Relaxed structures: amorphous SiO2/HfO2 with an oxide layer of 75% Nd and 25% Hg

Each slab has the added oxide between SiO2 below and HfO2 above. Learned potentials melted, quenched and relaxed it. DFT then relaxed only its middle, for up to 12 steps.

A slab (Hf24Hg2Nd6O107Si24), relaxed in r2SCAN:
163
Lattice="10.5 0 0 0 10.5 0 0 0 29" pbc="T T F"
O 2.104 0.169 5.216
O 1.002 2.716 5.153
O 2.278 7.878 5.175
O 9.487 4.816 5.271
O 1.642 5.239 5.282
O 3.65 2.209 5.418
O 10.461 9.365 5.478
Si 0.465 4.179 5.695
Si 2.14 1.703 5.768
Si 1.547 9.244 5.757
O 7.857 9.764 5.824
O 6.905 5.936 5.918
O 4.192 6.049 5.86
Si 2.596 6.413 5.88
O 9.032 7.354 5.861
O 5.622 3.816 6.017
Si 8.516 5.862 6.131
O 6.033 1.217 6.19
Si 9.152 8.893 6.289
Si 4.952 2.414 6.366
Si 5.515 5.344 6.533
Si 6.982 0.121 6.892
O 0.287 3.91 7.285
O 2.01 1.713 7.404
O 2.138 6.531 7.435
O 1.738 9.137 7.36
O 8.753 5.523 7.696
O 6.092 9.52 7.722
O 8.085 0.843 7.876
O 4.447 2.524 7.917
O 9.304 9.105 7.925
O 5.449 5.414 8.169
O 3.814 0.083 8.284
Si 2.284 7.912 8.257
Si 3.244 1.565 8.446
Si 9.769 4.477 8.386
O 3.886 8.082 8.506
Si 4.805 9.402 8.693
Si 9.008 10.382 8.847
O 8.948 3.285 9.175
O 1.277 7.887 9.488
O 10.346 0.533 9.565
O 0.044 5.16 9.697
Si 5.551 5.375 9.761
O 6.627 4.186 9.867
O 2.855 1.853 9.954
O 8.155 9.864 10.153
Si 7.801 3.26 10.324
O 5.162 9.539 10.274
O 5.99 6.756 10.39
O 7.236 1.746 10.538
O 4.213 4.799 10.525
Si 1.357 8.183 11.05
Si 0.119 0.378 11.185
Si 7.857 0.495 11.325
Si 10.363 5.681 11.263
O 2.792 8.83 11.303
O 9.096 6.623 11.391
Si 2.864 1.663 11.541
O 0.283 9.297 11.534
Si 4.23 9.448 11.614
O 8.206 3.747 11.832
O 1.135 6.773 11.784
O 1.352 1.164 11.895
Nd 7.191 7.748 11.917
O 9.315 0.93 11.957
O 3.926 0.531 12.083
Si 4.177 4.333 12.084
O 3.16 3.047 12.257
O 0.245 4.607 12.438
O 7.046 10.252 12.438
O 5.642 3.754 12.496
O 4.932 8.717 12.817
Si 7.118 4.259 12.936
O 3.61 5.446 13.073
O 7.093 5.844 13.229
Nd 1.615 5.477 13.926
Nd 5.634 0.017 14.224
O 7.507 3.701 14.406
O 6.992 8.251 14.791
O 5.446 2.129 15.147
O 2.083 3.573 15.15
Nd 0.414 2.128 15.207
O 7.765 0.563 15.278
Nd 7.372 5.893 15.528
O 3.908 9.784 15.734
O 9.44 7.381 15.823
Hg 1.72 9.754 15.771
Hg 4.365 7.722 15.9
Hf 7.236 2.421 16.015
O 9.444 3.504 16.023
O 4.955 5.838 15.974
Hf 8.207 9.212 15.964
O 10.263 10.256 16.003
Nd 4.126 3.486 16.473
O 6.675 4.173 17.119
O 3.141 1.432 17.236
O 6.548 9.463 17.241
O 0.789 5.31 17.539
O 5.939 1.668 17.613
O 0.572 1.923 17.613
O 8.576 1.788 17.697
Hf 10.175 7.022 17.736
O 1.149 8.595 17.73
Hf 4.574 0.081 17.803
Hf 9.792 3.692 18.031
O 8.681 5.666 17.998
O 8.891 8.721 17.995
O 4.096 8.653 18.09
Hf 9.865 0.18 18.184
O 3.06 3.662 18.687
Hf 2.105 1.846 19.032
Hf 6.977 5.03 19.09
Hf 7.114 8.936 19.132
Hf 7.138 1.81 19.229
Hf 1.974 5.258 19.261
Hf 2.484 8.602 19.284
O 3.215 0.142 19.38
O 8.368 3.551 19.445
O 3.17 6.755 19.444
O 6.465 7.002 19.407
O 8.373 0.093 19.516
O 0.654 0.153 19.615
O 0.631 3.531 19.646
O 5.839 10.489 19.622
O 5.83 3.483 19.688
O 0.456 6.939 19.658
O 1.779 1.762 21.308
O 7.026 1.758 21.296
O 1.782 5.259 21.314
O 7.029 5.264 21.298
O 1.779 8.755 21.307
O 7.027 8.756 21.302
O 4.499 1.75 21.496
O 9.754 1.76 21.497
O 4.504 5.253 21.505
O 9.755 5.257 21.502
O 4.503 8.751 21.502
O 9.754 8.758 21.496
Hf 0.37 0.007 21.787
Hf 5.616 0.003 21.785
Hf 0.372 3.508 21.796
Hf 5.615 3.502 21.78
Hf 0.373 7.008 21.793
Hf 5.621 7.003 21.79
Hf 3.035 1.749 22.892
Hf 8.282 1.757 22.881
Hf 3.038 5.25 22.898
Hf 8.282 5.257 22.884
Hf 3.035 8.749 22.893
Hf 8.285 8.757 22.884
O 6.99 3.509 23.247
O 1.743 0.007 23.259
O 4.186 -0.001 23.318
O 6.991 0.013 23.254
O 9.432 0.007 23.31
O 1.743 3.502 23.271
O 4.186 3.497 23.315
O 9.43 3.506 23.317
O 1.743 7.009 23.27
O 4.186 6.999 23.32
O 6.992 7.008 23.264
O 9.432 7.009 23.311

A slab (Hf24Hg2Nd6O107Si24), relaxed in r2SCAN:
163
Lattice="10.5 0 0 0 10.5 0 0 0 29" pbc="T T F"
O 3.56 4.599 5.025
O 1.228 3.155 5.227
O 6.222 5.467 5.279
O 5.62 2.829 5.351
O 1.014 5.761 5.378
O 0.452 0.403 5.622
O 6.392 0.08 5.736
Si 5.069 4.354 5.671
Si 2.032 4.522 5.676
O 8.871 6.285 5.692
O 6.923 8.059 5.8
O 0.21 8.219 5.882
Si 7.275 6.494 6.034
Si 0.953 1.858 6.189
Si 10.4 6.647 6.179
Si 6.131 1.59 6.303
Si 7.186 9.444 6.615
Si 10.399 9.663 6.555
O 8.786 9.761 6.725
O 2.431 1.623 6.798
O 7.603 1.926 6.862
O 10.278 2.245 7.243
O 4.848 4.446 7.278
O 2.263 4.556 7.288
O 5.017 1.381 7.456
O 8.531 4.134 7.618
O 7.056 6.276 7.625
Si 8.781 2.547 7.75
O 0.083 6.417 7.789
Si 3.51 1.493 7.99
O 0.661 9.747 8
O 6.623 9.384 8.15
Si 3.548 4.322 8.247
Si 7.683 5.137 8.556
O 3.064 0.186 8.799
O 3.448 2.837 8.895
O 2.125 8.018 8.921
Si 1.854 9.618 9.082
Si 0.845 6.986 9.167
O 3.681 5.498 9.28
O 8.958 2.236 9.37
O 6.535 4.311 9.435
O 8.659 5.733 9.669
Si 6.49 9.117 9.742
O 10.274 7.861 10.012
O 1.424 5.84 10.135
O 5.131 8.281 10.084
O 7.728 8.234 10.248
O 6.482 0.059 10.513
O 1.456 9.999 10.608
Si 2.98 5.471 10.754
Si 9.395 2.479 10.907
Si 5.938 4.094 10.964
Si 9.103 8.1 11.097
Si 8.582 5.362 11.218
O 6.009 2.515 11.322
O 9.411 4.008 11.423
O 4.526 4.705 11.37
O 0.365 2.068 11.547
O 2.862 1.504 11.648
Si 4.49 8.099 11.581
Si 6.723 1.108 11.719
O 2.22 4.208 11.666
O 3.379 6.848 11.656
O 8.341 1.571 11.757
O 7.09 4.987 11.793
O 3.695 9.473 11.89
Si 2.405 10.424 11.876
O 8.998 6.684 12.02
Si 1.844 2.682 12.091
O 9.273 9.307 12.076
O 5.682 7.987 12.654
O 6.378 0.506 13.188
O 1.606 10.347 13.27
Nd 9.82 0.436 13.396
O 1.867 2.867 13.735
Nd 3.417 4.967 13.835
O 5.473 4.055 13.895
Nd 6.916 5.961 14.06
Hf 5.928 9.276 14.385
O 7.672 8.165 14.7
O 8.435 1.889 14.818
O 10.428 5.23 14.764
Hg 9.518 3.5 14.875
O 5.074 6.913 14.924
O 4.243 9.765 14.979
O 2.325 6.515 15.212
O 10.248 9.901 15.256
Hg 2.06 1.805 15.373
Nd 6.184 2.574 15.354
Nd 2.04 9.075 15.549
O 7.315 4.581 15.894
O 3.764 4.429 16.046
Hf 8.87 8.823 16.154
O 7.129 10.142 16.163
Hf 0.685 5.877 16.53
Hf 4.012 6.502 16.554
O 0.174 7.728 16.627
O 2.2 0.537 16.876
O 5.038 2.441 17.417
O 3.064 8.008 17.36
O 8.26 7.285 17.468
O 9.69 4.88 17.613
Hf 7.615 5.347 17.718
O 5.679 6.216 17.737
Hf 3.257 3.758 17.874
O 2.271 5.606 17.863
O 9.017 9.641 18.048
O 1.585 2.8 18.17
O 5.414 9.156 18.221
Hf 7.045 10.229 18.297
Hf 2.071 0.82 18.93
O 7.413 3.714 18.851
O 1.611 9.412 19.055
Nd 9.779 3.142 19.241
Hf 2.142 7.559 19.178
Hf 5.662 2.681 19.338
Hf 5.768 7.59 19.319
Hf 9.061 7.938 19.278
O 4.334 4.133 19.417
O 7.162 1.221 19.596
O 3.909 1.276 19.701
O 7.561 6.422 19.723
O 0.295 6.812 19.686
O 0.32 1.222 19.812
O 3.93 6.903 19.82
O 7.367 8.929 19.783
O 2.149 2.527 21.428
O 5.652 2.53 21.425
O 9.143 2.533 21.429
O 2.165 7.776 21.421
O 5.659 7.78 21.421
O 9.151 7.781 21.427
O 2.154 0.001 21.617
O 5.658 0.004 21.616
O 9.156 0.003 21.619
O 2.158 5.249 21.62
O 5.658 5.251 21.623
O 9.158 5.255 21.63
Hf 0.405 1.117 21.91
Hf 3.906 1.118 21.905
Hf 7.406 1.123 21.908
Hf 0.41 6.364 21.91
Hf 3.909 6.367 21.907
Hf 7.406 6.37 21.913
Hf 2.155 3.781 23.013
Hf 5.654 3.781 23.013
Hf 9.153 3.782 23.017
Hf 2.16 9.029 23.006
Hf 5.659 9.032 23.005
Hf 9.157 9.034 23.01
O 0.399 2.485 23.383
O 3.905 2.487 23.38
O 7.399 2.489 23.386
O 0.409 4.927 23.443
O 3.904 4.93 23.438
O 7.404 4.932 23.442
O 0.415 7.735 23.377
O 3.913 7.738 23.378
O 7.403 7.74 23.385
O 0.407 10.176 23.436
O 3.907 10.18 23.43
O 7.409 10.183 23.433

A slab (Hf24Hg2Nd6O107Si24), relaxed in r2SCAN:
163
Lattice="10.5 0 0 0 10.5 0 0 0 29" pbc="T T F"
O 8.038 7.598 5.133
O 1.297 8.131 5.219
O 9.515 9.741 5.156
O 1.614 5.299 5.336
O 1.598 0.231 5.383
O 8.597 4.931 5.519
O 2.584 2.646 5.633
O 6.602 9.758 5.612
Si 0.568 9.525 5.716
Si 8.099 9.102 5.763
O 4.185 0.449 6.094
O 0.085 3.268 6.131
Si 1.607 3.85 6.141
Si 8.619 6.443 6.097
Si 1.216 6.733 6.059
Si 2.69 1.112 6.216
O 10.165 6.702 6.499
Si 9.147 3.828 6.594
O 7.977 2.748 6.76
Si 5.559 10.349 6.752
O 0.426 9.484 7.343
O 2.138 6.81 7.394
O 8.351 9.051 7.375
O 6.371 1.012 7.499
O 7.773 6.522 7.47
O 2.039 4.202 7.659
O 2.243 1.185 7.785
O 9.152 0.88 7.96
Si 7.746 1.691 7.956
O 5.19 9.317 7.984
O 9.245 4.48 8.103
Si 9.56 9.828 8.13
Si 2.451 5.575 8.407
O 6.657 4.666 8.73
Si 8.066 5.465 8.65
O 4.051 5.562 8.653
Si 2.473 1.557 9.404
Si 5.452 5.64 9.409
O 5.833 7.221 9.354
Si 5.164 8.692 9.426
O 7.61 2.067 9.511
O 9.528 9.107 9.598
O 3.993 1.855 9.822
O 1.69 5.699 9.787
O 1.332 2.643 9.874
O 8.679 6.339 9.884
O 1.939 0.155 10.199
O 3.738 8.763 10.163
Hg 9.773 1.563 10.252
O 6.156 9.611 10.339
Si 9.136 7.793 10.534
O 5.564 5.301 11.006
Si 2.83 9.696 11.148
Nd 5.973 1.674 11.195
Nd 0.619 4.461 11.229
O 10.411 7.353 11.407
O 8.012 8.27 11.563
Si 6.586 8.983 11.813
O 3.739 0.154 12.145
O 10.141 2.325 12.121
O 2.029 8.672 12.102
O 5.554 7.753 12.236
O 7.562 2.887 12.423
Si 5.786 6.112 12.42
O 2.194 4.15 12.741
Si 0.663 8.043 12.705
O 6.618 10.32 12.658
O 4.362 2.587 12.909
Si 8.919 2.628 13.238
O 4.525 5.409 13.279
O 7.084 5.983 13.307
Si 3.653 4 13.395
Si 3.561 1.149 13.458
O 10.339 9.108 13.524
O 0.882 6.648 13.588
O 2.06 1.594 13.779
O 9.889 3.834 13.944
O 8.788 1.488 14.365
O 4.318 0.572 14.734
Hf 1.2 3.188 14.705
O 3.281 3.914 14.966
Hg 6.046 10.063 14.976
Si 0.926 6.664 15.228
Nd 7.855 6.681 15.32
Nd 9.683 10.267 15.346
O 2.229 7.524 15.639
O 7.714 8.998 15.602
Nd 4.196 6.133 15.703
O 1.142 5.121 15.88
O 10.127 7.338 15.91
O 0.795 1.978 16.184
O 6.329 5.09 16.215
O 5.687 7.664 16.341
O 0.076 10.227 17.599
O 3.105 6.294 17.777
Nd 1.418 8.314 17.823
Hf 6.663 8.596 17.812
O 5.41 10.277 17.824
O 7.99 2.948 17.91
O 2.767 3.068 17.86
O 7.785 6.673 17.872
O 2.67 10.308 17.924
O 7.932 10.289 17.875
O 5.472 3.003 17.954
Hf 6.775 4.62 18.025
Hf 1.615 4.791 17.991
Hf 1.339 1.404 18.08
Hf 6.571 1.352 18.372
O 0.296 3.4 18.464
O 0.269 6.129 18.549
O 5.194 8.202 19.191
Hf 4.02 3.068 19.42
O 5.299 5.065 19.364
Hf 9.108 6.781 19.444
Hf 3.995 10.11 19.37
Hf 9.306 10.096 19.364
Hf 9.218 2.956 19.501
Hf 4.023 6.622 19.528
O 10.334 8.413 19.527
O 10.428 1.264 19.62
O 5.175 1.324 19.814
O 8.203 4.836 19.817
O 7.828 8.448 19.831
O 2.666 1.433 19.889
O 2.66 4.829 19.889
O 2.738 8.337 19.875
O 7.886 1.35 19.955
O 3.821 3.118 21.564
O 9.073 3.118 21.567
O 3.823 6.618 21.56
O 9.075 6.617 21.566
O 3.823 10.118 21.561
O 9.074 10.118 21.566
O 1.293 3.119 21.758
O 6.543 3.116 21.758
O 1.294 6.619 21.757
O 6.547 6.617 21.757
O 1.295 10.118 21.754
O 6.545 10.118 21.758
Hf 2.409 1.369 22.045
Hf 2.409 4.87 22.044
Hf 7.66 4.866 22.048
Hf 2.41 8.368 22.043
Hf 7.661 8.368 22.047
Hf 7.661 1.368 22.05
Hf 5.072 3.116 23.148
Hf 5.074 6.617 23.145
Hf 5.073 10.116 23.148
Hf 10.326 10.117 23.149
Hf 10.323 3.117 23.152
Hf 10.324 6.618 23.15
O 3.778 1.37 23.52
O 9.03 1.37 23.525
O 3.777 4.872 23.519
O 9.028 4.869 23.524
O 3.779 8.371 23.517
O 9.029 8.37 23.523
O 0.971 1.366 23.572
O 6.22 1.367 23.575
O 0.971 4.868 23.573
O 6.218 4.866 23.57
O 0.972 8.368 23.57
O 6.22 8.366 23.57

A slab (Hf24Hg2Nd6O107Si24), relaxed in r2SCAN:
163
Lattice="10.5 0 0 0 10.5 0 0 0 29" pbc="T T F"
O 6.117 7.909 5.116
O 3.55 8.438 5.055
O 0.806 8.001 5.249
O 8.722 7.001 5.287
O 2.307 5.9 5.496
O 5.354 0.035 5.714
Si 2.321 7.546 5.677
Si 4.986 8.916 5.741
O 6.654 5.325 5.757
Si 7.18 6.887 5.847
O 6.625 2.439 6.119
Si 10.06 7.42 6.153
Si 6.469 0.862 6.639
O 7.717 10.283 6.583
O 0.992 3.598 6.69
Si 6.401 3.985 6.7
Si 1.484 5.181 6.744
O 0.138 6.085 6.914
O 9.618 8.591 7.205
O 4.889 4.062 7.269
O 7.299 7.582 7.333
O 2.421 7.739 7.292
O 4.834 8.659 7.348
Si 8.091 9.01 7.57
O 7.447 4.266 7.899
Si 1.266 2.675 8.025
O 2.571 5.163 7.97
O 0.709 1.144 8.137
Si 3.432 8.661 8.142
O 2.777 10.134 8.135
O 2.889 2.609 8.216
O 6.251 1.048 8.264
Si 3.678 4.028 8.336
O 7.639 9.425 9.031
Si 1.562 0.126 9.058
O 0.809 3.514 9.382
Si 7.625 4.335 9.534
O 0.565 9.476 9.543
Si 7.019 0.327 9.594
O 3.405 8.007 9.615
O 4.17 4.365 9.804
O 7.498 5.989 9.876
O 10.185 6.052 9.933
O 8.958 3.835 10.199
O 8.206 1.114 10.262
O 6.47 3.511 10.338
O 1.911 0.983 10.406
Si 0.68 4.839 10.373
O 2.083 5.672 10.404
Si 8.818 6.568 10.646
Si 2.673 7.117 10.769
O 9.185 8.154 10.783
O 5.931 10.439 10.761
O 4.305 2.047 10.945
Si 4.975 3.516 10.92
Si 0.102 8.908 10.988
Nd 9.986 2.02 11.166
O 1.398 7.975 11.462
Si 3.044 1.245 11.589
O 0.52 4.265 11.885
O 3.74 6.908 11.935
O 3.582 10.21 11.955
O 10.375 10.074 12.089
O 8.474 6.188 12.174
Si 5.244 10.057 12.159
O 4.865 4.263 12.343
O 2.374 2.12 12.738
Nd 6.034 6.325 12.73
O 5.716 8.607 12.692
O 5.385 0.628 13.425
O 9.704 2.013 13.441
Nd 2.781 4.28 13.514
Hg 8.984 9.694 13.636
Nd 9.932 5.361 13.712
Nd 2.878 8.036 13.764
O 1.505 6.233 14.067
O 4.399 6.32 14.473
O 7.607 6.023 14.653
Si 4.763 0.335 14.924
Si 10.009 2.479 14.923
Hg 7.053 8.717 15.125
O 4.29 9.321 15.11
O 0.769 3.576 15.155
O 8.777 3.526 15.287
O 1.249 9.317 15.296
O 3.463 1.305 15.484
O 3.974 3.931 15.554
O 5.914 0.931 15.917
O 10.406 1.267 15.937
O 10.062 5.905 16.131
Hf 1.706 0.478 16.183
Hf 8.027 5.131 16.279
Hf 4.594 5.726 16.318
O 5.836 7.48 16.527
Hf 5.167 2.702 16.592
O 6.201 4.436 16.603
O 2.728 6.832 17.118
Nd 0.544 7.89 17.058
Hf 0.55 4.372 17.188
O 2.683 5.288 17.513
O 2.072 9.833 17.801
O 1.623 2.8 17.858
O 9.311 3.712 17.868
O 7.934 6.439 17.935
O 6.836 2.089 18.035
O 4.345 3.087 18.309
O 7.074 9.773 18.253
Hf 6.225 7.618 18.449
O 5.027 5.966 18.56
Si 6.298 0.666 18.685
O 0.269 5.859 18.654
O 4.729 0.487 18.871
O 9.822 8.389 18.899
O 9.574 1.074 19.303
Hf 8.375 2.711 19.291
O 4.528 8.276 19.317
Hf 2.826 2.819 19.431
Hf 3.27 6.408 19.419
Hf 3.165 9.775 19.494
Hf 9.034 6.32 19.571
Hf 8.737 9.833 19.598
O 7.932 4.591 20.03
O 2.116 8.016 19.995
O 7.144 0.933 20.098
O 2.226 1.016 20.091
O 2.365 4.65 20.073
O 7.56 7.933 20.077
O 3.442 2.807 21.685
O 8.691 2.805 21.683
O 3.442 6.296 21.683
O 8.691 6.302 21.683
O 3.445 9.797 21.679
O 8.697 9.799 21.683
O 0.912 2.8 21.874
O 6.162 2.802 21.877
O 0.913 6.299 21.874
O 6.163 6.299 21.879
O 0.917 9.8 21.881
O 6.168 9.798 21.871
Hf 2.029 1.051 22.164
Hf 7.28 1.052 22.159
Hf 2.032 4.551 22.166
Hf 7.281 4.551 22.165
Hf 2.032 8.049 22.161
Hf 7.283 8.049 22.165
Hf 4.694 2.8 23.27
Hf 9.943 2.8 23.268
Hf 4.694 6.298 23.271
Hf 9.945 6.299 23.268
Hf 4.697 9.797 23.263
Hf 9.944 9.799 23.27
O 3.397 1.052 23.634
O 8.645 1.054 23.636
O 3.398 4.557 23.644
O 8.649 4.557 23.641
O 3.401 8.05 23.633
O 8.651 8.052 23.64
O 5.839 1.047 23.684
O 0.588 1.051 23.693
O 0.592 4.547 23.691
O 5.842 4.546 23.695
O 0.594 8.047 23.691
O 5.844 8.051 23.692

A slab (Hf24Hg2Nd6O107Si24), relaxed in r2SCAN:
163
Lattice="10.5 0 0 0 10.5 0 0 0 29" pbc="T T F"
O 10.174 3.996 5.295
O 0.719 6.55 5.363
O 10.313 9.225 5.456
O 7.575 3.194 5.597
O 9.475 1.37 5.686
O 2.319 4.42 5.673
O 6.128 1.006 5.773
O 4.923 3.544 5.948
Si 0.816 5 5.927
Si 9.132 2.937 6.003
Si 0.765 8.012 6.066
O 2.261 8.677 6.127
O 4.152 6.164 6.216
Si 10.264 0.127 6.34
Si 6.217 2.586 6.274
O 5.412 8.695 6.35
Si 3.755 4.588 6.446
O 3.888 0.28 6.526
O 1.303 0.606 6.556
Si 5.433 10.312 6.667
Si 2.505 10.096 6.929
Si 4.936 7.294 7.092
O 0.504 5.069 7.525
O 6.242 6.45 7.539
O 9.269 3.171 7.607
O 0.287 7.834 7.611
O 9.679 10.195 7.803
O 6.409 2.52 7.899
O 3.454 4.271 8.01
O 8.171 8.088 7.96
O 6.099 10.469 8.15
Si 9.75 4.507 8.393
O 4.032 7.667 8.396
Si 9.619 8.668 8.361
O 8.523 5.543 8.519
Si 7.463 6.754 8.532
O 2.544 9.824 8.521
Si 6.594 1.3 8.96
Si 2.838 8.257 9.318
O 8.158 1.244 9.403
O 3.08 2.2 9.399
Si 3.485 3.72 9.501
O 1.764 7.02 9.592
O 0.006 4.657 9.82
O 6.845 6.805 9.99
O 9.668 8.618 9.967
O 0.255 1.272 10.232
O 4.931 3.93 10.223
Si 1.238 5.618 10.307
O 5.855 1.501 10.381
O 2.515 4.645 10.483
Si 9.226 1.37 10.641
O 3.151 8.81 10.827
Nd 2.323 0.779 10.856
Si 5.308 2.749 11.275
Si 9.013 8.992 11.427
O 8.916 0.061 11.621
O 8.915 2.613 11.644
Si 7.207 6.822 11.551
O 0.749 5.927 11.84
O 7.533 8.411 11.777
O 8.639 6.132 11.949
O 4.004 2.167 12.019
O 5.998 6.05 12.264
O 6.308 3.395 12.402
O 10.076 8.3 12.428
Si 10.029 6.683 12.629
Si 3.232 8.673 12.569
O 4.795 8.384 12.947
O 2.892 10.209 12.957
Si 5.93 4.769 13.282
O 2.314 7.568 13.251
Hg 8.693 1.873 13.486
Nd 2.236 4.61 13.545
O 4.51 4.416 13.935
O 2.032 2.518 14.129
Nd 3.972 1.544 14.229
O 10.096 6.368 14.19
O 7.011 5.148 14.416
Si 5.323 8.664 14.463
O 5.843 10.22 14.559
O 6.753 7.931 14.877
O 8.529 0.945 15.256
Hf 8.342 6.465 15.411
O 2.42 5.474 15.503
Nd 1.823 7.587 15.599
O 4.173 8.349 15.558
O 9.095 8.367 15.802
Hf 7.525 9.76 15.809
Hg 7.199 3.282 15.897
O 9.031 4.678 15.928
O 5.341 2.289 16.137
Nd 4.16 4.957 17.036
Nd 10.128 1.325 17.247
O 0.748 9.655 17.294
O 6.046 9.927 17.292
O 5.683 6.708 17.421
O 0.668 3.35 17.466
O 0.395 6.595 17.459
O 8.338 6.6 17.531
O 3.024 7.007 17.547
O 3.275 2.858 17.577
O 8.542 10.047 17.599
O 3.396 10.155 17.56
O 8.554 3.006 17.719
Hf 4.5 1.305 17.848
Hf 4.594 8.365 17.846
Hf 9.818 4.78 17.894
Hf 9.806 8.317 17.941
O 6.093 4.539 18.7
O 6.079 1.406 19.038
Hf 6.963 6.444 19.03
O 0.932 1.271 19.103
Hf 1.938 3.125 19.092
Hf 1.954 10.02 19.09
Hf 7.312 3.026 19.244
Hf 1.859 6.563 19.175
Hf 7.242 10.083 19.172
O 6.035 8.33 19.331
O 0.717 4.877 19.428
O 3.246 4.907 19.395
O 0.758 8.317 19.426
O 3.403 1.301 19.611
O 8.514 4.868 19.571
O 3.359 8.397 19.585
O 8.558 8.359 19.562
O 8.521 1.241 19.658
O 2.159 3.088 21.242
O 7.41 3.09 21.247
O 2.151 6.574 21.245
O 7.401 6.574 21.247
O 2.158 10.078 21.244
O 7.41 10.078 21.245
O 4.684 3.083 21.439
O 9.934 3.08 21.437
O 4.677 6.582 21.446
O 9.927 6.576 21.441
O 4.68 10.079 21.441
O 9.934 10.075 21.433
Hf 3.569 1.333 21.729
Hf 8.82 1.327 21.727
Hf 3.563 4.831 21.732
Hf 8.81 4.827 21.733
Hf 3.563 8.329 21.732
Hf 8.815 8.325 21.729
Hf 0.901 3.079 22.825
Hf 6.152 3.082 22.829
Hf 0.896 6.575 22.829
Hf 6.147 6.58 22.832
Hf 0.9 10.075 22.825
Hf 6.15 10.079 22.827
O 2.192 1.331 23.193
O 7.443 1.332 23.194
O 2.187 4.828 23.203
O 7.437 4.831 23.208
O 2.188 8.327 23.2
O 7.44 8.327 23.198
O 5.003 1.331 23.255
O 10.253 1.325 23.252
O 4.996 4.831 23.261
O 10.246 4.826 23.259
O 4.999 8.334 23.262
O 10.249 8.328 23.257

A slab (Hf24Hg2Nd6O107Si24), relaxed in r2SCAN:
163
Lattice="10.5 0 0 0 10.5 0 0 0 29" pbc="T T F"
O 3.506 0.895 5.039
O 6.03 0.002 5.166
O 0.724 1.404 5.189
O 8.492 1.073 5.267
O 3.828 8.836 5.478
Si 4.524 10.298 5.702
Si 2.151 1.126 5.922
Si 9.848 1.529 6.046
O 1.508 7.546 6.039
Si 7.138 0.727 6.112
O 7.426 4.479 6.095
O 4.62 3.964 6.151
O 1.972 4.996 6.248
O 9.909 5.659 6.329
O 9.697 3.078 6.453
Si 2.565 8.672 6.522
O 1.912 10.171 6.644
O 6.497 2.115 6.682
Si 0.924 6.165 6.713
O 2.488 2.455 6.818
Si 6.124 3.7 6.754
Si 3.104 3.962 6.818
Si 8.919 4.444 6.801
O 4.598 0.019 7.34
O 7.571 10.186 7.295
O 9.974 0.565 7.359
O 3.237 8.404 7.997
Si 8.942 10.105 8.178
O 6.092 4.233 8.297
O 3.309 4.565 8.284
O 0.801 6.593 8.283
O 8.658 4.427 8.42
O 9.435 8.549 8.412
Si 4.135 9.627 8.625
O 6.997 6.582 9.014
Si 7.276 4.986 9.095
O 5.471 8.783 9.073
Si 10.414 7.577 9.247
O 8.778 0.184 9.663
Si 2.828 4.616 9.845
Si 6.333 7.744 9.928
O 3.693 10.473 9.901
O 1.208 4.601 10.096
O 9.746 6.463 10.245
O 0.794 8.531 10.235
O 3.35 6.008 10.484
O 7.23 4.535 10.612
O 3.395 3.397 10.771
O 7.467 8.54 10.761
O 8.25 2.243 11.03
Si 0.305 5.541 11.087
Si 8.895 0.754 11.162
O 5.476 7.198 11.189
Si 3.855 10.062 11.486
Si 7.16 3.268 11.591
O 3.005 8.653 11.614
O 10.416 0.854 11.71
Si 1.443 8.2 11.696
O 5.71 2.483 11.753
Si 4.273 6.303 11.798
O 1.249 6.591 11.924
O 5.109 4.894 12.026
O 5.432 9.858 12.007
Si 4.375 3.442 12.078
Si 6.975 9.215 12.172
O 7.964 0.013 12.282
Hg 0.121 2.779 12.279
O 10.104 4.743 12.274
O 3.296 0.675 12.442
O 7.536 3.877 13.01
O 0.7 8.714 13.049
O 3.927 6.627 13.313
O 7.115 8.314 13.464
O 3.867 3.21 13.566
Nd 5.074 1.173 14.001
Nd 6.412 6.198 13.967
Hg 1.949 9.885 14.168
Si 7.951 3.64 14.606
Nd 0.05 6.535 14.586
O 9.114 2.5 14.699
O 1.068 4.473 14.703
O 8.454 5.173 14.901
O 6.538 3.183 15.22
O 3.365 0.287 15.322
O 6.498 0.439 15.534
Nd 3.246 5.019 15.623
Hf 0.423 2.894 15.725
O 0.494 0.82 15.82
O 5.417 5.893 15.831
Nd 8.646 10.423 15.849
O 9.444 8.072 15.942
O 1.942 7.033 15.969
O 2.317 2.659 16.427
Hf 2.227 0.452 17.035
Nd 5.999 1.977 17.266
O 10.101 3.674 17.269
O 4.523 3.891 17.473
O 8.228 1.362 17.713
Hf 5.99 5.435 17.794
O 7.69 6.477 17.803
O 3.446 9.353 17.833
O 2.002 4.988 17.874
Hf 2.254 7.624 17.867
Hf 9.077 7.763 17.854
O 7.972 9.398 17.883
O 0.93 9.486 17.925
O 4.242 6.796 18.104
O 3.867 1.334 18.198
O 7.17 3.768 18.182
Hf 2.837 3.204 18.374
O 0.285 6.905 18.482
O 1.407 1.566 18.649
Hf 8.943 3.09 18.685
O 6.07 0.805 19.441
Hf 7.939 0.125 19.474
Hf 4.295 10.249 19.499
Hf 0.607 0.048 19.708
Hf 0.961 5.397 19.664
O 5.693 5.392 19.79
O 9.449 1.415 19.877
O 2.424 6.872 19.918
O 9.742 4.299 20.064
Hf 4.457 6.838 20.104
O 5.492 8.709 20.068
O 9.468 9.276 20.075
O 2.36 3.939 20.188
O 2.435 9.731 20.231
O 0.688 0.125 21.801
O 4.183 0.123 21.805
O 7.687 0.124 21.807
O 0.689 5.374 21.798
O 4.174 5.374 21.798
O 7.679 5.373 21.794
O 0.689 2.847 22
O 4.186 2.847 21.998
O 7.69 2.848 21.995
O 0.682 8.099 21.993
O 4.182 8.098 21.999
O 7.683 8.098 21.99
Hf 2.437 3.965 22.286
Hf 5.936 3.963 22.279
Hf 9.44 3.962 22.282
Hf 2.432 9.215 22.286
Hf 5.934 9.215 22.289
Hf 9.434 9.215 22.285
Hf 0.688 1.376 23.389
Hf 4.188 1.378 23.389
Hf 7.689 1.38 23.389
Hf 0.682 6.629 23.383
Hf 4.18 6.625 23.383
Hf 7.681 6.628 23.378
O 5.929 5.334 23.748
O 9.433 5.337 23.749
O 2.435 0.084 23.761
O 5.937 0.085 23.762
O 9.441 0.085 23.759
O 2.439 2.527 23.816
O 5.94 2.527 23.809
O 9.438 2.528 23.816
O 2.433 5.335 23.76
O 2.429 7.778 23.813
O 5.934 7.775 23.811
O 9.43 7.777 23.81
